Relaxed point defects in AgZnGaTe3 (C2221)

Each is one defect in a periodic cell, named by the atoms that it adds and removes. Nearby atoms may have rearranged, and its site needn't be the most stable one. Unless it was free, the lattice is the bulk crystal's, which may come from another functional.

Ag in place of one Te atom (Ag9Ga8Te23Zn8, charge -3), relaxed in r2SCAN+rVV10:
48
Lattice="3.1416 9.0837 6.1859 3.1416 -9.0837 6.1859 12.5664 0 0" pbc="T T T"
Te 10.946 0.003 0.06
Ag 5.268 0.382 0.559
Ga 3.486 -1.423 1.45
Ga 9.186 -1.44 1.456
Ag 12.624 1.628 1.63
Te 7.319 0.121 2.378
Te 10.89 -2.843 3.001
Te 4.763 2.939 3.006
Te 4.648 -3.164 3.127
Te 1.729 -0.04 3.078
Te 10.9 3.005 3.238
Ag 6.393 -1.451 4.468
Ga 9.25 0.957 4.498
Zn 12.58 4.548 4.469
Ga 3.173 1.536 4.572
Zn 9.511 -4.34 4.662
Ag 12.618 -1.507 4.71
Zn 6.188 4.43 4.744
Zn 3.186 -4.543 4.776
Te 14.162 3.073 6.027
Te 4.876 -6.051 6.131
Te 7.915 2.975 6.082
Te 10.933 -5.928 6.241
Te 4.694 0.05 6.185
Te 11.047 5.871 6.187
Te 7.911 -2.924 6.281
Te 14.219 -3.036 6.37
Te 4.727 5.907 6.42
Te 11.119 -0.012 6.452
Zn 6.319 -4.545 7.738
Zn 9.295 4.487 7.706
Zn 12.629 -4.603 7.815
Ga 9.46 -1.424 7.818
Ga 15.77 -1.44 7.776
Ag 6.195 1.72 7.825
Zn 15.533 4.541 7.769
Ag 12.685 1.702 7.908
Te 4.785 -2.976 9.234
Te 11.027 3.324 9.329
Te 10.878 -3.053 9.387
Te 14.271 0.064 9.405
Te 8.08 0.215 9.363
Te 17.129 3.181 9.485
Ag 6.498 -1.491 10.887
Ag 12.612 -1.478 10.966
Ga 15.7 1.605 11.019
Ga 10.118 1.654 11.186
Ag 9.836 -0.987 11.257

Ag in place of one Zn atom (Ag9Ga8Te24Zn7, charge -1), relaxed in r2SCAN+rVV10:
48
Lattice="3.1416 9.0837 6.1859 3.1416 -9.0837 6.1859 12.5664 0 0" pbc="T T T"
Te 10.904 -0.054 0.04
Ga 3.17 -1.527 1.467
Ag 6.285 1.638 1.542
Ag 12.561 1.552 1.542
Ga 9.396 -1.527 1.611
Te 4.672 -3.09 2.986
Te 1.654 -0.058 3.034
Te 10.902 -3.058 3.053
Te 7.877 0.025 3.099
Te 10.924 3.068 3.149
Te 4.675 3.083 3.218
Zn 3.165 -4.518 4.65
Zn 9.387 -4.438 4.648
Ag 6.264 -1.588 4.642
Ag 12.558 -1.569 4.639
Ga 3.085 1.486 4.6
Ga 9.414 1.503 4.634
Zn 6.311 4.649 4.622
Zn 12.543 4.557 4.612
Te 14.091 2.998 6.009
Te 4.776 -6.012 6.123
Te 11.034 -5.995 6.05
Te 7.89 3.084 6.072
Te 4.621 0.014 6.168
Te 10.913 0.004 6.192
Te 4.801 6.021 6.228
Te 7.854 -3.075 6.315
Te 14.197 -3.07 6.261
Te 11.038 5.99 6.282
Zn 12.57 -4.602 7.677
Ga 9.422 -1.51 7.727
Ga 15.71 -1.496 7.725
Ag 6.294 1.564 7.712
Ag 15.691 4.409 7.731
Zn 9.42 4.477 7.725
Zn 6.278 -4.607 7.784
Ag 12.55 1.566 7.758
Te 10.99 -3.077 9.142
Te 17.221 -3.072 9.194
Te 7.937 0.006 9.27
Te 14.227 0.011 9.284
Te 17.318 3.012 9.44
Te 10.948 3.085 9.384
Ag 6.292 -1.574 10.823
Ag 12.588 -1.592 10.811
Ga 9.434 1.504 10.832
Ga 15.762 1.494 10.845
Te 10.978 0.02 12.356

Ag in place of one Ga atom (Ag9Ga7Te24Zn8, charge -2), relaxed in r2SCAN+rVV10:
48
Lattice="3.1416 9.0837 6.1859 3.1416 -9.0837 6.1859 12.5664 0 0" pbc="T T T"
Te 4.592 -0.023 0.033
Ga 9.475 -1.504 1.478
Ag 6.283 1.525 1.547
Ga 3.096 -1.505 1.601
Ag 12.57 1.58 1.55
Te 4.637 -3.098 3.013
Te 10.949 -3.098 2.968
Te 7.982 -0.022 3.049
Te 1.633 0.025 3.137
Te 4.721 3.094 3.15
Te 10.969 3.109 3.185
Zn 3.028 -4.513 4.637
Ag 6.302 -1.574 4.578
Ag 12.549 -1.632 4.638
Ga 3.256 1.507 4.646
Ga 9.457 1.514 4.608
Zn 6.294 4.619 4.617
Zn 12.691 4.568 4.631
Zn 9.427 -4.473 4.656
Te 4.741 -5.981 6.085
Te 10.995 -5.998 6.125
Te 4.748 0.051 6.097
Te 14.194 2.996 6.115
Te 7.945 3.122 6.057
Te 14.143 -3.124 6.243
Te 10.937 0.005 6.182
Te 7.883 -3.062 6.278
Te 4.758 5.984 6.306
Te 11.076 5.984 6.259
Zn 12.581 -4.582 7.668
Ga 9.427 -1.5 7.726
Ag 15.71 -1.44 7.719
Ag 6.333 1.601 7.669
Zn 15.703 4.427 7.732
Zn 9.423 4.539 7.732
Zn 6.269 -4.587 7.785
Ag 12.518 1.594 7.799
Te 4.711 -3.124 9.208
Te 10.975 -3.056 9.18
Te 7.918 0.006 9.275
Te 17.223 3 9.348
Te 14.12 0.05 9.357
Te 10.911 3.122 9.399
Ag 6.3 -1.634 10.82
Ga 9.401 1.514 10.845
Ga 15.607 1.502 10.814
Ag 12.56 -1.569 10.879
Te 17.231 0.027 12.323

Ag in place of one Ga atom (Ag9Ga7Te24Zn8, charge -1, atomic moments summing to 0.7 μB), relaxed in r2SCAN+rVV10:
48
Lattice="3.1416 9.0837 6.1859 3.1416 -9.0837 6.1859 12.5664 0 0" pbc="T T T"
Te 4.621 -0.012 0.014
Ga 9.444 -1.523 1.513
Ag 6.278 1.551 1.546
Ag 12.571 1.591 1.55
Ga 3.128 -1.528 1.58
Te 4.658 -3.095 3.03
Te 10.949 -3.102 2.978
Te 1.648 0.018 3.099
Te 7.949 -0.002 3.072
Te 4.71 3.109 3.149
Te 10.965 3.098 3.191
Zn 3.046 -4.532 4.621
Ag 6.284 -1.552 4.612
Ag 12.562 -1.613 4.617
Ga 3.223 1.516 4.617
Ga 9.46 1.503 4.628
Zn 6.3 4.622 4.619
Zn 12.671 4.553 4.64
Zn 9.418 -4.475 4.652
Te 4.744 -5.987 6.079
Te 10.997 -5.988 6.123
Te 4.697 0.075 6.12
Te 14.19 3.002 6.115
Te 7.94 3.118 6.062
Te 14.07 -9.065 6.178
Te 14.146 -3.132 6.216
Te 10.95 -0.004 6.189
Te 11.063 5.99 6.249
Te 7.87 -3.065 6.279
Te 4.76 5.985 6.299
Zn 12.596 -4.591 7.676
Ga 9.428 -1.51 7.724
Ag 15.708 -1.487 7.716
Ag 6.327 1.602 7.662
Zn 15.704 4.434 7.731
Zn 9.428 4.529 7.732
Zn 6.249 -4.588 7.776
Ag 12.532 1.592 7.802
Te 4.704 -3.123 9.235
Te 10.988 -3.06 9.174
Te 7.908 -0.002 9.266
Te 14.171 0.069 9.338
Te 17.228 3.003 9.341
Te 10.919 3.105 9.394
Ag 6.289 -1.611 10.84
Ag 12.579 -1.552 10.847
Ga 9.398 1.499 10.832
Ga 15.641 1.516 10.841

Zn in place of one Te atom (Ag8Ga8Te23Zn9, charge -2), loosely relaxed in r2SCAN+rVV10:
48
Lattice="3.1416 9.0837 6.1859 3.1416 -9.0837 6.1859 12.5664 0 0" pbc="T T T"
Ag 6.477 1.05 0.954
Ga 3.192 -1.476 1.336
Ga 9.425 -1.545 1.55
Ag 12.556 1.596 1.573
Te 4.766 2.811 2.898
Te 4.57 -3.111 2.987
Te 10.967 -3.122 2.982
Te 14.121 -0.1 3.065
Te 7.917 -0.019 3.08
Te 10.885 3.072 3.184
Ga 3.119 1.433 4.47
Zn 6.19 4.511 4.468
Zn 9.38 -4.523 4.586
Ag 6.281 -1.676 4.584
Zn 12.567 4.55 4.602
Zn 3.108 -4.462 4.682
Ag 12.515 -1.615 4.69
Ga 9.405 1.462 4.676
Te 4.688 -6.017 6.048
Te 14.157 2.966 5.996
Te 7.86 3.103 6.029
Te 11.059 -5.895 6.136
Te 4.637 -0.016 6.084
Te 10.898 -0.031 6.249
Te 4.695 5.848 6.222
Te 14.069 9.065 6.191
Te 7.906 -3.112 6.298
Te 11.061 5.956 6.259
Te 14.134 -3.059 6.364
Ag 6.176 1.64 7.63
Zn 6.263 -4.7 7.687
Ga 15.754 -1.491 7.72
Zn 15.64 4.398 7.652
Zn 9.369 4.513 7.746
Ga 9.345 -1.489 7.812
Ag 12.553 1.582 7.789
Zn 12.457 -4.431 7.912
Te 4.696 -3.119 9.17
Te 7.786 0.065 9.197
Te 14.258 0.019 9.293
Te 10.88 3.096 9.339
Te 10.967 -2.822 9.443
Te 17.212 3.106 9.377
Ag 6.312 -1.608 10.817
Ga 9.47 1.367 10.892
Ga 15.72 1.56 10.871
Ag 12.812 -1.006 11.392
Zn 10.713 -0.015 12.334

Zn in place of one Te atom (Ag8Ga8Te23Zn9, charge -4), relaxed in r2SCAN+rVV10:
48
Lattice="3.1416 9.0837 6.1859 3.1416 -9.0837 6.1859 12.5664 0 0" pbc="T T T"
Ga 2.891 -1.613 1.304
Ga 9.784 -1.724 1.576
Ag 12.527 1.394 1.562
Ag 6.313 1.6 1.561
Te 8.104 -0.045 2.905
Te 4.649 -3.018 2.951
Te 10.924 3.08 3.066
Te 1.739 0.032 3.204
Te 4.668 3.033 3.214
Te 10.89 -3.285 3.315
Zn 3.165 -4.532 4.52
Ag 6.318 -1.464 4.487
Ag 12.555 -1.532 4.646
Ga 9.309 1.618 4.571
Zn 12.527 4.542 4.644
Zn 5.659 5.141 4.644
Ga 3.079 1.58 4.745
Zn 9.187 -4.48 4.866
Te 7.752 3.343 5.895
Te 4.716 -6.077 6.087
Te 10.955 -5.949 6.07
Te 10.885 0.126 6.117
Te 14.213 -3.095 6.236
Te 4.69 0.043 6.189
Te 14.139 3.141 6.205
Te 11.075 6.028 6.307
Te 14.945 8.197 6.312
Te 7.702 -2.974 6.38
Zn 4.308 6.113 6.536
Ag 6.237 1.85 7.643
Zn 12.443 -4.536 7.653
Ga 9.469 -1.451 7.676
Ga 15.689 -1.49 7.705
Zn 9.337 4.502 7.704
Zn 6.204 -4.712 7.789
Ag 12.59 1.519 7.814
Zn 15.889 4.529 7.938
Te 7.947 0.157 9.103
Te 17.207 -3.101 9.189
Te 10.905 -3.029 9.179
Te 14.366 0.041 9.307
Te 10.912 3.109 9.362
Te 17.207 2.917 9.581
Ag 7.033 -2.107 10.328
Ag 12.634 -1.535 10.733
Ga 9.471 1.484 10.824
Ga 16.03 1.099 11.478
Te 10.971 0.014 12.347

Zn in place of one Te atom (Ag8Ga8Te23Zn9, charge -1, atomic moments summing to 0.6 μB), relaxed in r2SCAN+rVV10:
48
Lattice="3.1416 9.0837 6.1859 3.1416 -9.0837 6.1859 12.5664 0 0" pbc="T T T"
Ag 6.354 1.102 1.067
Ga 3.291 -1.585 1.43
Ga 9.432 -1.544 1.544
Ag 12.561 1.564 1.578
Te 4.761 2.841 2.942
Te 10.983 -3.103 2.975
Te 1.631 -0.107 3.025
Te 4.614 -3.172 3.064
Te 7.895 -0.055 3.076
Te 10.899 3.064 3.165
Ga 3.125 1.437 4.502
Zn 6.22 4.528 4.492
Zn 9.398 -4.478 4.586
Ag 12.559 -1.585 4.649
Ga 9.393 1.474 4.639
Zn 12.532 4.593 4.585
Zn 3.094 -4.522 4.722
Ag 6.265 -1.648 4.651
Te 14.162 3.028 5.974
Te 7.852 3.078 6.034
Te 4.727 -6.054 6.06
Te 11.007 -5.956 6.114
Te 4.603 -0.018 6.147
Te 10.892 -0.032 6.195
Te 4.732 5.886 6.232
Te 14.065 9.062 6.18
Te 7.909 -3.113 6.314
Te 14.113 -3.085 6.344
Te 11.012 6.006 6.259
Zn 6.259 -4.693 7.702
Ga 15.7 -1.521 7.742
Ag 6.21 1.6 7.673
Ag 12.559 1.584 7.697
Zn 15.66 4.421 7.659
Zn 9.356 4.501 7.714
Ga 9.37 -1.487 7.796
Zn 12.444 -4.49 7.873
Te 4.695 -3.098 9.176
Te 7.875 0.082 9.245
Te 14.197 0.042 9.294
Te 10.946 3.142 9.278
Te 10.986 -2.849 9.405
Te 17.211 3.092 9.373
Ag 6.334 -1.587 10.809
Ga 9.575 1.483 10.819
Ga 15.713 1.545 10.854
Ag 12.673 -1.057 11.314
Zn 10.579 -0.008 12.351

Zn in place of one Ag atom (Ag7Ga8Te24Zn9, charge +1), relaxed in r2SCAN+rVV10:
48
Lattice="3.1416 9.0837 6.1859 3.1416 -9.0837 6.1859 12.5664 0 0" pbc="T T T"
Te 10.981 0.041 0.045
Ga 3.126 -1.522 1.516
Ag 6.285 1.578 1.547
Zn 12.566 1.57 1.54
Ga 9.448 -1.527 1.573
Te 4.654 -3.08 2.999
Te 10.967 -3.106 3.01
Te 1.583 0.044 3.037
Te 7.923 -0.018 3.08
Te 11.03 3.039 3.13
Te 4.673 3.074 3.188
Zn 3.114 -4.474 4.646
Ag 6.282 -1.596 4.637
Ag 12.55 -1.561 4.617
Ga 3.117 1.544 4.639
Ga 9.454 1.459 4.618
Zn 6.297 4.596 4.627
Zn 12.601 4.614 4.639
Zn 9.419 -4.486 4.655
Te 7.941 3.078 6.039
Te 4.691 -6.053 6.142
Te 11.042 -6.009 6.092
Te 4.625 0.009 6.147
Te 14.146 3.067 6.112
Te 10.942 -0.005 6.206
Te 7.789 9.071 6.19
Te 7.877 -3.092 6.29
Te 14.177 -3.036 6.264
Te 4.747 5.987 6.265
Te 11.054 6.012 6.275
Zn 12.589 -4.591 7.692
Ga 9.43 -1.529 7.731
Ga 15.712 -1.479 7.73
Ag 6.305 1.582 7.674
Zn 9.422 4.488 7.726
Zn 15.705 4.474 7.723
Zn 6.275 -4.597 7.769
Ag 12.543 1.584 7.796
Te 10.979 -3.099 9.173
Te 4.679 -3.046 9.191
Te 7.908 -0.011 9.252
Te 14.229 0.011 9.312
Te 17.272 3.08 9.343
Te 10.913 3.09 9.417
Ag 6.293 -1.564 10.842
Ag 12.568 -1.593 10.819
Ga 9.406 1.456 10.825
Ga 15.738 1.552 10.814

Ga in place of one Te atom (Ag8Ga9Te23Zn8, charge +1), relaxed in r2SCAN+rVV10:
48
Lattice="3.1416 9.0837 6.1859 3.1416 -9.0837 6.1859 12.5664 0 0" pbc="T T T"
Ga 9.431 -1.502 1.532
Ag 6.296 1.508 1.507
Ga 3.398 -1.564 1.556
Ag 12.57 1.566 1.588
Te 10.989 -3.054 2.966
Te 1.714 -0.059 2.999
Te 4.68 -3.184 3.118
Te 7.889 -0.056 3.102
Te 4.644 2.991 3.094
Te 10.925 3.067 3.172
Zn 9.415 -4.425 4.59
Ag 12.61 -1.559 4.606
Ga 3.098 1.465 4.614
Ga 9.407 1.493 4.644
Zn 6.236 4.551 4.617
Zn 12.516 4.62 4.607
Zn 3.126 -4.587 4.717
Ag 6.244 -1.59 4.706
Te 14.183 3.13 6.035
Te 4.797 -6.089 6.1
Te 10.971 -6.008 6.064
Te 7.863 3.061 6.075
Ga 7.731 -9.066 6.191
Te 4.594 0.006 6.222
Te 10.935 -0.016 6.164
Te 7.906 -3.077 6.311
Te 14.133 -3.111 6.291
Te 4.821 6.043 6.272
Te 10.97 6.055 6.281
Zn 6.232 -4.598 7.707
Ga 9.393 -1.46 7.748
Ga 15.655 -1.537 7.748
Ag 12.565 1.622 7.66
Zn 9.369 4.493 7.717
Zn 15.737 4.509 7.692
Zn 12.499 -4.585 7.782
Ag 6.265 1.575 7.754
Te 17.236 -3.056 9.2
Te 10.927 -2.986 9.281
Te 7.996 0.089 9.322
Te 14.141 0.057 9.28
Te 10.994 3.172 9.28
Te 17.211 3.083 9.378
Ag 6.342 -1.556 10.793
Ga 9.673 1.541 10.822
Ga 15.703 1.504 10.832
Ag 12.532 -1.462 10.894
Te 17.217 -0.003 12.361

Ga in place of one Te atom (Ag8Ga9Te23Zn8, charge +3), relaxed in r2SCAN+rVV10:
48
Lattice="3.1416 9.0837 6.1859 3.1416 -9.0837 6.1859 12.5664 0 0" pbc="T T T"
Te 10.956 -0.001 0.009
Ag 6.281 1.474 1.444
Ga 9.44 -1.509 1.54
Ga 3.215 -1.636 1.559
Ag 12.584 1.574 1.58
Te 10.988 -3.054 2.994
Te 1.687 -0.051 3.013
Te 4.667 -3.173 3.074
Te 7.868 -0.057 3.079
Te 4.663 2.957 3.085
Te 10.936 3.08 3.16
Ag 12.605 -1.576 4.628
Ga 3.141 1.436 4.638
Ga 9.397 1.513 4.601
Zn 6.23 4.535 4.608
Zn 12.53 4.604 4.603
Zn 3.083 -4.565 4.707
Zn 9.437 -4.423 4.659
Ag 6.259 -1.634 4.661
Te 14.189 3.094 6.032
Te 4.797 -6.033 6.128
Te 11.008 -5.997 6.103
Te 10.96 0.038 6.129
Te 7.869 3.05 6.089
Te 4.626 -0.052 6.22
Te 4.744 6.013 6.23
Ga 7.794 9.051 6.171
Te 14.138 -3.088 6.302
Te 7.914 -3.043 6.322
Te 10.987 6.047 6.283
Zn 6.276 -4.574 7.744
Ga 9.45 -1.432 7.71
Ag 6.22 1.602 7.728
Ag 12.591 1.62 7.682
Zn 9.373 4.479 7.711
Zn 15.683 4.476 7.719
Zn 12.509 -4.548 7.816
Ga 15.683 -1.554 7.766
Te 4.686 -3.066 9.223
Te 10.919 -2.958 9.31
Te 14.162 0.049 9.285
Te 7.995 0.105 9.294
Te 11.048 3.175 9.303
Te 17.198 3.082 9.385
Ag 6.341 -1.502 10.762
Ga 9.536 1.631 10.76
Ag 12.559 -1.458 10.907
Ga 15.707 1.482 10.866

Ga in place of one Te atom (Ag8Ga9Te23Zn8, charge -1), loosely relaxed in r2SCAN+rVV10:
48
Lattice="3.1416 9.0837 6.1859 3.1416 -9.0837 6.1859 12.5664 0 0" pbc="T T T"
Te 10.951 -0.004 0.022
Ag 6.427 1.066 1.009
Ga 3.151 -1.509 1.372
Ga 9.458 -1.537 1.572
Ag 12.568 1.619 1.579
Te 4.793 2.825 2.916
Te 4.604 -3.075 2.985
Te 10.983 -3.122 3.003
Te 1.585 -0.077 3.054
Te 7.938 -0.017 3.09
Te 10.919 3.095 3.201
Ga 3.152 1.44 4.495
Zn 6.234 4.532 4.492
Zn 9.409 -4.509 4.633
Ag 6.295 -1.644 4.619
Zn 12.577 4.589 4.627
Zn 3.126 -4.426 4.682
Ag 12.542 -1.598 4.68
Ga 9.417 1.496 4.665
Te 14.185 2.998 5.999
Te 7.879 3.115 6.048
Te 4.711 -5.982 6.07
Te 4.648 -0.007 6.125
Te 11.068 -5.911 6.176
Te 10.916 -0.004 6.228
Te 4.705 5.872 6.219
Te 7.935 -3.078 6.322
Te 11.064 5.99 6.289
Te 14.154 -3.038 6.366
Zn 6.302 -4.665 7.708
Ga 15.754 -1.48 7.749
Ag 6.201 1.654 7.654
Zn 15.66 4.416 7.678
Ga 9.386 -1.452 7.822
Ag 12.568 1.6 7.773
Zn 9.396 4.513 7.762
Zn 12.505 -4.424 7.917
Te 4.711 -3.102 9.182
Te 7.821 0.088 9.227
Te 14.271 0.059 9.314
Te 10.911 3.092 9.375
Te 17.239 3.129 9.393
Te 11.001 -2.796 9.457
Ag 6.321 -1.579 10.821
Ga 9.434 1.433 10.888
Ga 15.751 1.583 10.892
Ag 12.746 -1.058 11.318
Ga 10.699 -0.018 12.338

Ga in place of one Te atom (Ag8Ga9Te23Zn8, charge -3), relaxed in r2SCAN+rVV10:
48
Lattice="3.1416 9.0837 6.1859 3.1416 -9.0837 6.1859 12.5664 0 0" pbc="T T T"
Ga 3.461 -1.203 1.261
Ga 9.372 -1.499 1.508
Ag 6.13 1.623 1.507
Ag 12.583 1.603 1.582
Te 4.582 -3.089 2.968
Te 10.923 -3.044 2.993
Te 7.869 0.068 3.022
Te 1.666 -0.023 3.065
Te 4.629 3.137 3.203
Te 10.917 3.079 3.201
Ag 6.306 -1.656 4.53
Zn 9.373 -4.497 4.58
Ag 12.541 -1.52 4.631
Ga 3.111 1.491 4.587
Zn 12.584 4.557 4.636
Zn 3.15 -4.486 4.662
Ga 9.396 1.462 4.667
Zn 6.174 4.663 4.711
Te 4.743 -6.034 6.059
Te 11.01 -5.988 6.077
Te 4.703 0.009 6.097
Te 14.18 3.034 6.11
Te 7.864 3.102 6.078
Te 11.03 5.961 6.243
Te 7.873 -3.087 6.28
Te 14.152 -3.049 6.278
Te 10.914 -0.009 6.265
Te 4.75 6.073 6.391
Zn 6.189 -4.61 7.704
Zn 12.548 -4.599 7.715
Ga 15.741 -1.454 7.675
Ag 6.28 1.566 7.746
Zn 15.696 4.507 7.717
Ga 9.343 -1.498 7.786
Ag 12.552 1.612 7.824
Zn 9.386 4.496 7.794
Te 10.893 -3.14 9.161
Te 17.218 -3.057 9.192
Te 14.197 -0.066 9.273
Te 7.948 0.052 9.325
Te 10.886 3.082 9.402
Te 17.203 3.068 9.383
Ag 6.338 -1.604 10.816
Ag 12.483 -1.649 10.792
Ga 15.659 1.488 10.824
Ga 9.728 1.253 11.161
Ga 11.436 -0.033 12.326
Te 17.209 0.001 12.369

Ga in place of one Te atom (Ag8Ga9Te23Zn8, charge +2, atomic moments summing to 0.7 μB), relaxed in r2SCAN+rVV10:
48
Lattice="3.1416 9.0837 6.1859 3.1416 -9.0837 6.1859 12.5664 0 0" pbc="T T T"
Ga 9.433 -1.506 1.535
Ag 6.29 1.493 1.483
Ga 3.311 -1.598 1.562
Ag 12.577 1.569 1.579
Te 10.989 -3.052 2.979
Te 1.698 -0.055 3.004
Te 4.68 -3.18 3.099
Te 7.881 -0.058 3.094
Te 4.654 2.98 3.092
Te 10.931 3.069 3.169
Zn 9.423 -4.421 4.619
Ag 12.61 -1.573 4.617
Ga 3.116 1.454 4.622
Ga 9.405 1.496 4.629
Zn 6.233 4.549 4.617
Zn 12.522 4.614 4.602
Zn 3.111 -4.577 4.711
Ag 6.248 -1.608 4.691
Te 14.184 3.115 6.032
Te 4.799 -6.065 6.108
Te 10.984 -6.001 6.081
Te 10.955 0.007 6.148
Te 7.865 3.054 6.081
Te 4.605 -0.016 6.223
Ga 7.759 9.076 6.181
Te 7.911 -3.06 6.315
Te 14.14 -3.104 6.295
Te 4.78 6.033 6.258
Te 10.978 6.049 6.282
Zn 6.251 -4.589 7.72
Ga 9.425 -1.448 7.729
Ag 6.239 1.596 7.744
Ag 12.574 1.629 7.668
Zn 9.371 4.481 7.713
Zn 15.704 4.489 7.709
Zn 12.507 -4.574 7.795
Ga 15.667 -1.545 7.758
Te 4.681 -3.06 9.21
Te 10.927 -2.977 9.292
Te 7.997 0.101 9.302
Te 14.147 0.056 9.278
Te 11.016 3.175 9.293
Te 17.204 3.087 9.383
Ag 6.345 -1.524 10.776
Ga 15.699 1.496 10.845
Ga 9.616 1.566 10.805
Ag 12.547 -1.462 10.898
Te 17.224 0 12.367

Ga in place of one Te atom (Ag8Ga9Te23Zn8, charge -2, atomic moments summing to 0.5 μB), relaxed in r2SCAN+rVV10:
48
Lattice="3.1416 9.0837 6.1859 3.1416 -9.0837 6.1859 12.5664 0 0" pbc="T T T"
Te 10.932 0.004 0.004
Ga 3.356 -1.299 1.302
Ga 9.413 -1.504 1.531
Ag 6.316 1.541 1.469
Ag 12.579 1.601 1.584
Te 4.579 -3.084 2.98
Te 10.946 -3.07 2.993
Te 1.635 -0.049 3.065
Te 7.919 0.004 3.097
Te 4.66 3.032 3.114
Te 10.922 3.087 3.2
Zn 9.366 -4.493 4.578
Ag 6.263 -1.654 4.586
Ga 3.097 1.478 4.568
Zn 6.179 4.6 4.636
Zn 12.571 4.591 4.637
Zn 3.154 -4.487 4.666
Ag 12.554 -1.57 4.651
Ga 9.414 1.493 4.672
Te 4.737 -6.042 6.057
Te 11.041 -5.941 6.074
Te 4.665 0.015 6.122
Te 14.172 3.048 6.074
Te 7.872 3.11 6.068
Te 10.913 -0.016 6.231
Te 7.878 -3.096 6.289
Te 14.159 -3.063 6.31
Te 4.745 6.009 6.326
Te 11.034 5.979 6.283
Zn 6.208 -4.634 7.697
Ga 15.739 -1.477 7.698
Ag 6.265 1.593 7.718
Zn 15.693 4.486 7.707
Zn 12.52 -4.543 7.784
Ga 9.342 -1.484 7.77
Ag 12.535 1.62 7.778
Zn 9.377 4.507 7.798
Te 4.669 -3.066 9.186
Te 10.912 -3.027 9.248
Te 14.221 0.001 9.259
Te 7.908 0.054 9.289
Te 10.885 3.081 9.385
Te 17.22 3.086 9.381
Ag 6.326 -1.594 10.819
Ga 15.698 1.515 10.837
Ag 12.591 -1.533 10.866
Ga 9.633 1.283 11.054
Ga 11.257 -0.001 12.367

Ga in place of one Ag atom (Ag7Ga9Te24Zn8, charge +2), relaxed in r2SCAN+rVV10:
48
Lattice="3.1416 9.0837 6.1859 3.1416 -9.0837 6.1859 12.5664 0 0" pbc="T T T"
Te 10.996 0.041 0.041
Ga 3.127 -1.55 1.48
Ag 6.283 1.57 1.546
Ga 12.569 1.576 1.548
Ga 9.443 -1.549 1.604
Te 4.652 -3.081 2.996
Te 10.967 -3.121 3.02
Te 1.578 0.041 3.045
Te 7.917 -0.024 3.077
Te 11.023 3.043 3.129
Te 4.674 3.069 3.177
Zn 3.08 -4.453 4.624
Ag 6.286 -1.608 4.632
Ag 12.526 -1.56 4.617
Ga 9.441 1.412 4.642
Zn 6.302 4.584 4.609
Zn 9.408 -4.494 4.664
Ga 3.126 1.59 4.664
Zn 12.64 4.622 4.651
Te 7.959 3.085 6.02
Te 4.69 -6.042 6.147
Te 11.036 -6.012 6.098
Te 4.627 0.009 6.12
Te 14.131 3.061 6.139
Te 10.951 -0.014 6.224
Te 7.795 9.061 6.194
Te 7.872 -3.095 6.289
Te 14.184 -3.01 6.259
Te 4.745 5.963 6.251
Te 11.064 6.006 6.27
Ag 6.317 1.581 7.637
Zn 12.573 -4.556 7.652
Ga 9.43 -1.542 7.732
Ga 15.714 -1.446 7.731
Zn 9.424 4.484 7.724
Zn 15.706 4.472 7.727
Zn 6.285 -4.557 7.812
Ag 12.528 1.578 7.83
Te 10.984 -3.101 9.174
Te 4.674 -3.016 9.202
Te 7.904 -0.009 9.232
Te 14.229 0.011 9.335
Te 17.286 3.073 9.322
Te 10.89 3.092 9.436
Ag 6.327 -1.559 10.841
Ag 12.567 -1.605 10.824
Ga 9.414 1.416 10.816
Ga 15.729 1.591 10.794

Ga in place of one Zn atom (Ag8Ga9Te24Zn7, charge -1), relaxed in r2SCAN+rVV10:
48
Lattice="3.1416 9.0837 6.1859 3.1416 -9.0837 6.1859 12.5664 0 0" pbc="T T T"
Te 10.953 -0.078 0.056
Ga 3.226 -1.529 1.44
Ga 9.433 -1.56 1.605
Ag 6.311 1.622 1.609
Ag 12.521 1.56 1.603
Te 10.991 -3.216 2.881
Te 4.72 -3.05 3.016
Te 1.684 -0.112 2.97
Te 7.935 -0.005 3.123
Te 10.82 3.155 3.053
Te 4.687 3.098 3.259
Ag 12.54 -1.661 4.528
Ga 3.061 1.462 4.542
Zn 12.462 4.672 4.483
Zn 9.441 -4.415 4.61
Ga 9.464 1.527 4.633
Ag 6.239 -1.51 4.708
Zn 6.339 4.662 4.652
Zn 3.296 -4.421 4.802
Te 13.568 2.605 5.599
Te 11.002 -5.985 6.072
Te 7.907 3.07 6.093
Te 7.889 -9.036 6.155
Te 4.809 -6.04 6.208
Te 10.92 -0.068 6.17
Te 4.634 0.138 6.217
Te 7.864 -3.075 6.284
Te 14.209 -2.985 6.304
Te 11.024 6.019 6.265
Te 4.828 5.914 6.358
Ga 15.604 3.847 7.384
Zn 12.471 -4.506 7.641
Ga 9.365 -1.477 7.722
Ga 15.744 -1.423 7.75
Zn 9.411 4.503 7.721
Zn 6.324 -4.605 7.793
Ag 6.258 1.699 7.848
Ag 12.46 1.511 7.891
Te 4.706 -3.023 9.194
Te 10.951 -3.003 9.169
Te 7.901 0.027 9.31
Te 14.315 0.119 9.316
Te 10.917 3.128 9.408
Te 17.368 3.181 9.622
Ag 12.642 -1.525 10.754
Ag 6.392 -1.655 10.917
Ga 9.442 1.513 10.854
Ga 15.842 1.562 10.936
